Relaxed point defects in V2Ru (I4/mmm)

Each is one defect in a periodic cell, named by the atoms that it adds and removes. Nearby atoms may have rearranged, and its site needn't be the most stable one. Unless it was free, the lattice is the bulk crystal's, which may come from another functional.

One interstitial H atom (HRu4V8), relaxed in r2SCAN with the lattice free:
13
Lattice="-5.9694 5.9694 0.0018 4.4764 -4.4764 4.5188 11.9371 -5.9711 -0.0026" pbc="T T T"
Ru 11.95 -5.992 0.036
Ru 8.941 -3.032 0.037
Ru 2.971 -0.029 0.036
Ru 0.005 2.937 0.042
V 4.479 -1.589 1.539
V -1.493 1.513 1.546
V 7.459 -4.511 1.575
V 7.456 -1.531 1.571
H 10.439 -6.01 2.297
V 5.968 -3.021 3.02
V 8.948 -3.024 3.024
V 0.054 -0.034 3.053
V 2.922 -0.031 3.058
